Relaxed structures: Cu(001) on TaN(110) (rock salt structure)

The metal film is strained to fit the substrate, and the learned potential PET-MAD placed it. DFT then relaxed the substrate's upper half and the film's two nearest planes, with the rest of the film rigid.

The interface (52 Cu, 36 N and 36 Ta atoms), relaxed in r2SCAN+rVV10:
124
Lattice="0 8.7741 0 -9.3063 0 0 0 0 26.205" pbc="T T F"
N -6.204 2.274 5.5
N -3.102 2.274 5.5
N 0 2.274 5.5
N -6.204 6.661 5.5
N -3.102 6.661 5.5
N 0 6.661 5.5
Ta -6.204 0.008 5.679
Ta -3.102 0.008 5.679
Ta 0 0.008 5.679
Ta -6.204 4.395 5.679
Ta -3.102 4.395 5.679
Ta 0 4.395 5.679
Ta -7.755 2.477 6.866
Ta -4.653 2.477 6.866
Ta -1.551 2.477 6.866
Ta -7.755 6.864 6.866
Ta -4.653 6.864 6.866
Ta -1.551 6.864 6.866
N -7.755 0.369 7.075
N -4.653 0.369 7.075
N -1.551 0.369 7.075
N -7.755 4.756 7.075
N -4.653 4.756 7.075
N -1.551 4.756 7.075
Ta -6.204 0 8.581
Ta -3.102 0 8.581
Ta 0 0 8.581
N -6.204 2.193 8.581
N -3.102 2.193 8.581
N 0 2.193 8.581
Ta -6.204 4.387 8.581
Ta -3.102 4.387 8.581
Ta 0 4.387 8.581
N -6.204 6.58 8.581
N -3.102 6.58 8.581
N 0 6.58 8.581
N -7.803 0.287 10.092
N -4.647 0.284 10.054
N -1.519 0.29 10.086
Ta -7.756 2.444 10.104
Ta -1.541 2.443 10.124
Ta -4.669 2.485 10.094
N -7.714 4.672 10.085
N -4.638 4.683 10.087
N -1.592 4.676 10.061
Ta -7.743 6.847 10.086
Ta -4.652 6.811 10.145
Ta -1.547 6.854 10.102
N -6.213 2.163 11.616
N -3.102 2.18 11.611
Ta -0.018 4.37 11.628
N -9.305 6.531 11.582
N -6.192 6.56 11.648
Ta -6.175 8.771 11.642
Ta -3.143 0.009 11.672
N -9.299 2.18 11.659
Ta -6.194 4.387 11.72
Ta -3.062 4.403 11.73
N -3.097 6.572 11.66
Ta -0.016 0.01 11.75
N -4.669 0.055 13.047
N -7.789 4.452 13.044
N -7.703 0.137 13.146
Ta -1.561 2.165 13.126
Ta -7.738 2.252 13.145
Ta -4.658 2.472 13.086
N -1.508 4.497 13.062
Ta -4.651 6.542 13.141
Ta -7.778 6.817 13.068
Ta -1.523 6.849 13.104
N -1.614 0.125 13.216
N -4.635 4.51 13.232
Cu -7.983 4.177 15.082
Cu -1.057 5.144 15.099
Cu -5.169 8.147 15.15
Cu -1.633 0.012 15.223
Cu -7.529 0.388 15.163
Cu -4.597 4.573 15.235
Cu -3.82 1.34 15.309
Cu -0.122 2.112 15.303
Cu -6.092 2.475 15.298
Cu -2.438 3.212 15.337
Cu -6.587 6.197 15.297
Cu -3.087 6.678 15.291
Cu -8.992 7.137 15.323
Cu -9.206 0.245 17.045
Cu -6.344 4.324 17.035
Cu -4.877 6.354 17.046
Cu -5.635 0.888 17.072
Cu -2.001 1.599 17.091
Cu -7.766 2.285 17.06
Cu -4.239 2.959 17.09
Cu -0.609 3.676 17.074
Cu -2.775 4.962 17.057
Cu -8.466 5.614 17.075
Cu -1.355 6.981 17.06
Cu -7.082 7.697 17.09
Cu -3.46 8.381 17.059
Cu -7.414 0.593 18.876
Cu -3.834 1.268 18.876
Cu -0.255 1.943 18.876
Cu -5.982 2.618 18.876
Cu -2.403 3.293 18.876
Cu -8.13 3.968 18.876
Cu -4.55 4.643 18.876
Cu -0.971 5.317 18.876
Cu -6.698 5.992 18.876
Cu -3.119 6.667 18.876
Cu -8.845 7.342 18.876
Cu -5.266 8.017 18.876
Cu -1.687 8.692 18.876
Cu -9.203 0.256 20.656
Cu -5.624 0.93 20.656
Cu -2.045 1.605 20.656
Cu -7.772 2.28 20.656
Cu -4.192 2.955 20.656
Cu -0.613 3.63 20.656
Cu -6.34 4.305 20.656
Cu -2.761 4.98 20.656
Cu -8.488 5.655 20.656
Cu -4.908 6.33 20.656
Cu -1.329 7.005 20.656
Cu -7.056 7.68 20.656
Cu -3.477 8.355 20.656

The substrate's slab alone (36 N and 36 Ta atoms), relaxed in r2SCAN+rVV10:
72
Lattice="0 8.7741 0 -9.3063 0 0 0 0 26.205" pbc="T T F"
N -6.204 2.274 5.5
N -3.102 2.274 5.5
N 0 2.274 5.5
N -6.204 6.661 5.5
N -3.102 6.661 5.5
N 0 6.661 5.5
Ta -6.204 0.008 5.679
Ta -3.102 0.008 5.679
Ta 0 0.008 5.679
Ta -6.204 4.395 5.679
Ta -3.102 4.395 5.679
Ta 0 4.395 5.679
Ta -7.755 2.477 6.866
Ta -4.653 2.477 6.866
Ta -1.551 2.477 6.866
Ta -7.755 6.864 6.866
Ta -4.653 6.864 6.866
Ta -1.551 6.864 6.866
N -7.755 0.369 7.075
N -4.653 0.369 7.075
N -1.551 0.369 7.075
N -7.755 4.756 7.075
N -4.653 4.756 7.075
N -1.551 4.756 7.075
Ta -6.204 0 8.581
Ta -3.102 0 8.581
Ta 0 0 8.581
N -6.204 2.193 8.581
N -3.102 2.193 8.581
N 0 2.193 8.581
Ta -6.204 4.387 8.581
Ta -3.102 4.387 8.581
Ta 0 4.387 8.581
N -6.204 6.58 8.581
N -3.102 6.58 8.581
N 0 6.58 8.581
Ta -7.754 2.482 10.024
Ta -1.55 2.493 10.018
Ta -4.657 6.843 10.043
Ta -7.747 6.857 10.044
Ta -1.556 6.853 10.044
N -7.771 0.288 10.12
N -1.538 0.29 10.107
Ta -4.657 2.494 10.053
N -4.652 4.684 10.108
N -4.653 0.274 10.159
N -7.749 4.663 10.178
N -1.557 4.667 10.181
N -6.232 2.359 11.607
N -3.072 2.367 11.6
N -0.003 2.463 11.609
N 0 6.685 11.605
N -6.195 6.754 11.615
N -3.11 6.758 11.612
Ta -3.035 0.18 11.849
Ta -0.017 0.201 11.808
Ta -6.251 0.174 11.863
Ta -6.126 4.56 11.866
Ta -3.18 4.564 11.866
Ta -0.003 4.562 11.959
N -4.647 0.196 13.001
Ta -7.753 2.15 13.092
Ta -1.559 2.143 13.099
Ta -4.651 2.606 13.075
N -7.728 4.583 13.087
N -1.579 4.587 13.088
Ta -4.652 6.53 13.101
Ta -7.74 6.995 13.069
Ta -1.568 7.001 13.073
N -7.754 0.187 13.46
N -1.561 0.185 13.492
N -4.653 4.572 13.528

The substrate's slab alone (36 N and 36 Ta atoms), relaxed in r2SCAN+rVV10:
72
Lattice="0 8.7741 0 -9.3063 0 0 0 0 26.205" pbc="T T F"
N -6.204 2.274 5.5
N -3.102 2.274 5.5
N 0 2.274 5.5
N -6.204 6.661 5.5
N -3.102 6.661 5.5
N 0 6.661 5.5
Ta -6.204 0.008 5.679
Ta -3.102 0.008 5.679
Ta 0 0.008 5.679
Ta -6.204 4.395 5.679
Ta -3.102 4.395 5.679
Ta 0 4.395 5.679
Ta -7.755 2.477 6.866
Ta -4.653 2.477 6.866
Ta -1.551 2.477 6.866
Ta -7.755 6.864 6.866
Ta -4.653 6.864 6.866
Ta -1.551 6.864 6.866
N -7.755 0.369 7.075
N -4.653 0.369 7.075
N -1.551 0.369 7.075
N -7.755 4.756 7.075
N -4.653 4.756 7.075
N -1.551 4.756 7.075
Ta -6.204 0 8.581
Ta -3.102 0 8.581
Ta 0 0 8.581
N -6.204 2.193 8.581
N -3.102 2.193 8.581
N 0 2.193 8.581
Ta -6.204 4.387 8.581
Ta -3.102 4.387 8.581
Ta 0 4.387 8.581
N -6.204 6.58 8.581
N -3.102 6.58 8.581
N 0 6.58 8.581
N -7.755 0.281 10.106
N -4.653 0.281 10.106
N -1.55 0.281 10.106
Ta -7.756 2.46 10.076
Ta -4.654 2.46 10.076
Ta -1.552 2.46 10.076
N -7.755 4.668 10.106
N -4.653 4.668 10.106
N -1.55 4.668 10.106
Ta -7.756 6.847 10.076
Ta -4.654 6.847 10.076
Ta -1.552 6.847 10.076
N -6.205 2.121 11.584
N -3.102 2.121 11.584
N 0 2.121 11.584
N -6.205 6.508 11.583
N -3.102 6.508 11.583
N 0 6.508 11.583
Ta -6.204 0.006 11.812
Ta -3.102 0.006 11.812
Ta 0 0.006 11.812
Ta -6.204 4.393 11.812
Ta -3.102 4.393 11.812
Ta 0.001 4.393 11.812
Ta -7.755 2.448 12.997
Ta -4.653 2.448 12.997
Ta -1.551 2.448 12.997
Ta -7.755 6.834 12.997
Ta -4.653 6.834 12.997
Ta -1.551 6.834 12.997
N -7.755 0.204 13.178
N -4.653 0.204 13.179
N -1.551 0.204 13.178
N -7.755 4.591 13.179
N -4.653 4.591 13.179
N -1.551 4.591 13.179

The strained film alone (52 Cu atoms), relaxed in r2SCAN+rVV10:
52
Lattice="0 8.7741 0 -9.3063 0 0 0 0 26.205" pbc="T T F"
Cu -1.944 0.021 15.452
Cu -7.67 0.696 15.452
Cu -4.091 1.371 15.452
Cu -0.512 2.046 15.452
Cu -6.239 2.72 15.452
Cu -2.659 3.395 15.452
Cu -8.386 4.07 15.452
Cu -4.807 4.745 15.452
Cu -1.228 5.42 15.452
Cu -6.955 6.095 15.452
Cu -3.375 6.77 15.452
Cu -9.102 7.445 15.452
Cu -5.523 8.12 15.452
Cu -0.154 0.359 17.209
Cu -5.881 1.034 17.209
Cu -2.302 1.709 17.209
Cu -8.029 2.384 17.209
Cu -4.449 3.059 17.209
Cu -0.87 3.733 17.209
Cu -6.597 4.408 17.209
Cu -3.018 5.083 17.209
Cu -8.745 5.758 17.209
Cu -5.165 6.433 17.209
Cu -1.586 7.108 17.209
Cu -7.313 7.783 17.209
Cu -3.733 8.458 17.209
Cu -1.944 0.022 19.038
Cu -7.67 0.697 19.038
Cu -4.091 1.372 19.038
Cu -0.512 2.047 19.038
Cu -6.239 2.722 19.038
Cu -2.659 3.397 19.038
Cu -8.386 4.072 19.038
Cu -4.807 4.747 19.038
Cu -1.228 5.421 19.038
Cu -6.955 6.096 19.038
Cu -3.375 6.771 19.038
Cu -9.102 7.446 19.038
Cu -5.523 8.121 19.038
Cu -0.154 0.359 20.818
Cu -5.881 1.034 20.818
Cu -2.301 1.709 20.818
Cu -8.028 2.384 20.818
Cu -4.449 3.059 20.818
Cu -0.87 3.734 20.818
Cu -6.597 4.409 20.818
Cu -3.017 5.084 20.818
Cu -8.744 5.759 20.818
Cu -5.165 6.434 20.818
Cu -1.586 7.109 20.818
Cu -7.312 7.784 20.818
Cu -3.733 8.459 20.818
